Relaxed structures: Pnnm CuSe2(101) on Pm-3m TmIn3(100)

1 cell of CuSe2(101) on 2 of TmIn3(100), with [10-1] along [011]; the film is strained by +4.0% and +3.1% in the plane and −3.9% along its normal. The learned potential PET-MAD placed the film on the substrate, for up to three pairs of terminations. DFT then relaxed up to 6 Å on each side of the interface, with the rest of the substrate held and the rest of the film rigid, and the same atoms of each slab alone.

The interface (8 Cu, 18 In, 16 Se and 6 Tm atoms), relaxed in r2SCAN+rVV10:
48
Lattice="4.5543 4.5543 0 -4.5543 4.5543 0 0 0 38.4" pbc="T T F"
In 0.006 2.274 7.113
In -2.274 4.551 7.112
In 2.28 4.551 7.112
In 0.006 6.828 7.113
In -2.277 2.278 9.461
In 2.277 2.278 9.461
Tm 0 4.553 9.601
Tm 0 9.107 9.601
In 0 2.277 11.866
In -2.277 4.554 11.866
In 2.277 4.554 11.866
In 0 6.831 11.866
In -2.264 2.266 14.124
Tm 4.532 4.567 14.115
Tm 0.029 4.537 14.16
In -2.239 6.831 14.193
In 0.088 2.272 16.432
In 0.107 6.867 16.372
In -2.275 4.473 16.451
In 2.156 4.644 16.7
In -1.976 6.606 18.408
In -1.979 2.504 18.702
Tm 4.433 4.576 19.076
Tm 0.597 3.975 20.283
Se 0.439 6.729 20.256
Se -3.01 5.877 20.689
Se 2.946 4.509 21.564
Cu 2.063 6.608 22.173
Se -0.774 3.681 22.504
Cu 1.57 2.886 22.709
Se 0.924 7.004 24.272
Se -2.577 5.996 24.461
Cu -1.333 3.577 24.896
Cu 3.083 3.63 24.918
Se -0.18 1.29 25.424
Se 0.904 4.92 25.392
Se -0.922 7.58 27.246
Se -1.954 4.054 27.253
Cu 0.248 5.337 27.846
Cu 0.364 0.685 27.851
Se 1.48 2.982 28.178
Se 2.551 6.453 28.178
Se -3.865 4.641 30.292
Se -0.342 5.662 30.294
Cu 1.795 2.503 30.503
Cu 2.083 6.762 30.507
Se -0.411 3.488 31.232
Se 3.069 4.569 31.228

The strained slab of Pnnm CuSe2(101) alone (8 Cu and 16 Se atoms), relaxed in r2SCAN+rVV10:
24
Lattice="4.5543 4.5543 0 -4.5543 4.5543 0 0 0 23.04" pbc="T T F"
Se -4.098 4.3 6.629
Se -0.643 5.4 6.63
Cu 1.691 1.82 7.325
Cu 1.435 6.635 7.323
Se -0.683 3.224 7.574
Se 2.835 4.262 7.574
Se -2.506 5.937 9.662
Se 0.994 6.992 9.661
Cu -1.266 3.588 10.008
Cu 3.198 3.68 10.005
Se -0.084 1.293 10.627
Se 0.902 4.859 10.623
Se -1.976 3.993 12.43
Se -0.945 7.518 12.422
Cu 0.341 0.624 13.027
Cu 0.226 5.275 13.023
Se 1.457 2.921 13.355
Se 2.529 6.392 13.355
Se -3.887 4.58 15.469
Se -0.365 5.601 15.47
Cu 1.773 2.442 15.68
Cu 2.061 6.701 15.684
Se -0.433 3.427 16.409
Se 3.047 4.508 16.405

The interface (8 Cu, 18 In, 16 Se and 6 Tm atoms), relaxed in r2SCAN+rVV10:
48
Lattice="4.5543 4.5543 0 -4.5543 4.5543 0 0 0 38.4" pbc="T T F"
In 2.273 2.277 7.34
In 2.273 6.831 7.34
Tm -0.005 4.555 7.483
Tm 4.549 4.555 7.483
In -0.005 2.279 9.718
In -2.283 4.554 9.72
In 2.272 4.554 9.72
In -0.005 6.833 9.718
Tm 0 0 12.056
In -2.277 2.277 12.056
In 2.277 2.277 12.056
Tm 0 4.554 12.056
In -0.034 2.275 14.312
In -2.279 4.537 14.336
In 2.272 4.571 14.326
In 0.028 6.842 14.319
In -2.274 6.83 16.509
Tm -0.01 0.013 16.579
Tm 0.006 4.556 16.554
In 2.28 6.819 16.821
In 2.231 4.457 18.823
In -2.317 4.633 18.776
In -0.133 6.889 19.029
In 0.109 2.265 19.051
Se -1.572 4.467 21.321
Se 2.017 5.556 21.262
Cu -0.321 2.14 21.815
Cu -0.387 6.7 21.823
Se 1.874 3.323 22.279
Se -3.765 4.395 22.29
Se -0.944 2.598 24.186
Se 0.082 6.126 24.18
Cu -3.278 3.824 24.661
Cu 1.301 3.797 24.654
Se 3.506 5.047 25.229
Se -2.025 6.03 25.23
Se -2.829 3.211 27.03
Se 0.694 4.24 27.038
Cu -1.543 5.425 27.635
Cu 2.896 5.522 27.63
Se 0.644 2.085 27.962
Se -0.427 7.722 27.962
Se -1.217 4.827 30.076
Se 2.305 5.847 30.078
Cu 0.176 2.394 30.291
Cu -0.111 7.243 30.288
Se 2.237 3.674 31.016
Se -3.392 4.755 31.012
